Relaxed structures from a DFT study of Sn on Si's site next to interstitial O in SiO2 (P3221)

They can include metastable forms, forms that only their symmetry keeps from distorting, and reference structures, such as a clean host or a free molecule. Many lattices were held, and may come from another functional. Learned potentials proposed many of the starting structures, and made any amorphous part.

A supercell with the defect (97 O, 47 Si and 1 Sn atoms, charge +2, net moment 2 μB), relaxed in HSE06:
145
Lattice="-12.2981 4.2602 0 -2.4596 -12.7805 0 7.3788 4.2602 10.8321" pbc="T T T"
Si -6.046 -10.517 0.015
Si -8.42 -6.271 0.029
Si -11.063 -2.135 0.001
Si -8.456 2.209 0.034
O -4.566 -10.292 0.629
O -6.96 -5.98 0.635
O -2.221 -5.918 0.622
O -12.031 2.486 0.589
O -11.594 -5.855 0.69
O -4.658 -1.832 0.664
O -7.023 2.441 0.687
O -9.745 -1.854 0.843
Sn -13.263 -4.984 0.859
O -12.224 -2.84 1.009
O -7.175 -2.454 1.106
O -9.551 1.779 1.117
O -4.567 -6.733 1.221
O -2.185 -2.577 1.159
O -4.553 1.771 1.209
O -9.313 -6.837 1.263
O -2.099 -10.71 1.422
Si -1.243 -6.439 1.756
Si -3.631 -2.281 1.821
Si -11.01 2.024 1.755
Si -3.652 -10.699 1.889
Si -10.754 -6.553 1.901
Si -6.037 -6.497 1.854
Si -8.565 -2.268 1.877
Si -6.01 1.977 1.861
O -1.783 -7.947 2.318
O -11.473 -7.899 2.401
O -11.496 0.634 2.41
O -6.568 -7.881 2.474
O -4.129 -3.629 2.549
O -6.535 0.601 2.508
O -1.622 0.658 2.476
O -8.954 -3.674 2.56
O -3.518 -1.109 2.922
O 1.348 -1.084 2.876
O -3.765 -9.546 3.042
O -0.969 -5.457 2.952
O -5.993 -5.395 3.033
O -8.468 -1.113 2.992
O -5.973 3.124 2.991
O -10.765 -5.485 3.118
Si -10.005 4.297 3.544
Si -7.507 -8.507 3.63
Si -0.074 -4.251 3.601
Si -7.525 0.021 3.645
Si -2.586 0.007 3.603
Si -2.729 -8.497 3.65
Si -9.873 -4.283 3.733
Si -5.102 -4.227 3.688
O -3.454 -7.195 4.191
O -1.061 -3.153 4.222
O -8.463 1.189 4.238
O 1.367 1.207 4.156
O -8.454 -7.366 4.268
O -10.874 -3.148 4.29
O -6.059 -3.091 4.307
O -3.515 1.145 4.257
O -1.688 -9.111 4.692
O 0.859 -4.884 4.74
O -1.647 -0.639 4.744
O -9.131 3.679 4.738
O -6.637 -0.599 4.841
O -4.107 3.66 4.795
O -8.947 -4.856 4.918
O -4.203 -4.817 4.904
Si 1.347 -6.258 5.425
Si -1.109 -2.015 5.371
Si -8.541 2.329 5.379
Si -3.62 2.256 5.422
Si 1.302 2.277 5.359
Si -8.521 -6.306 5.48
Si -3.595 -6.193 5.458
Si -6.096 -1.971 5.471
O -7.07 2.672 5.948
O 0.346 -1.793 6.01
O 2.754 2.521 5.999
O -2.154 -5.943 6.114
O -9.504 -1.758 6.085
O -4.611 -1.741 6.067
O -2.186 2.49 6.116
O -7.065 -6.163 6.159
O -2.118 -2.521 6.525
O -4.669 1.746 6.538
O 0.293 1.787 6.51
O -4.567 -6.873 6.562
O 0.313 -6.725 6.567
O 2.808 -2.442 6.586
O -7.109 5.985 6.598
O -7.044 -2.468 6.69
Si -6.14 2.054 7.11
Si -6.019 -6.702 7.236
Si -1.125 -6.488 7.24
Si 1.333 -2.252 7.205
Si -3.549 -2.226 7.165
Si -1.133 1.993 7.23
Si 3.72 2.012 7.192
Si -8.534 -2.238 7.275
O -6.837 0.702 7.631
O -1.658 -7.885 7.835
O -4.064 -3.643 7.803
O 3.171 0.652 7.848
O 3.266 -7.887 7.928
O 0.835 -3.645 7.853
O -1.593 0.593 7.885
O -4.038 4.745 7.982
O 3.773 3.162 8.322
O -5.866 -5.532 8.387
O -1.049 -5.391 8.419
O -3.456 -1.188 8.382
O 1.328 -1.128 8.366
O -6.041 3.08 8.356
O -1.037 3.106 8.398
O 3.805 -5.391 8.456
Si -4.77 -4.519 8.879
Si -7.612 0.136 8.919
Si 2.258 -8.528 9.023
Si -0.084 -4.251 9.034
Si -2.515 -0.053 9.034
Si 2.228 0.042 9.005
Si -0.104 4.265 9.011
Si -5.105 4.174 9.06
O -5.921 -3.184 9.629
O 3.748 -3.031 9.646
O -3.495 1.077 9.649
O 1.286 1.184 9.632
O -6.018 5.355 9.648
O -1.053 5.416 9.647
O 1.356 -7.378 9.688
O -1.016 -3.107 9.68
O -7.074 -3.413 9.944
O -6.452 -0.309 9.946
O -3.986 -4.877 10.192
O 0.838 -4.868 10.203
O -1.63 -0.644 10.241
O 3.15 -0.541 10.204
O 5.618 3.566 10.178
O 0.827 3.693 10.195
O -4.299 3.503 10.301
Si 3.68 -1.921 10.811
Si 6.171 2.198 10.82
Si 1.268 2.274 10.824
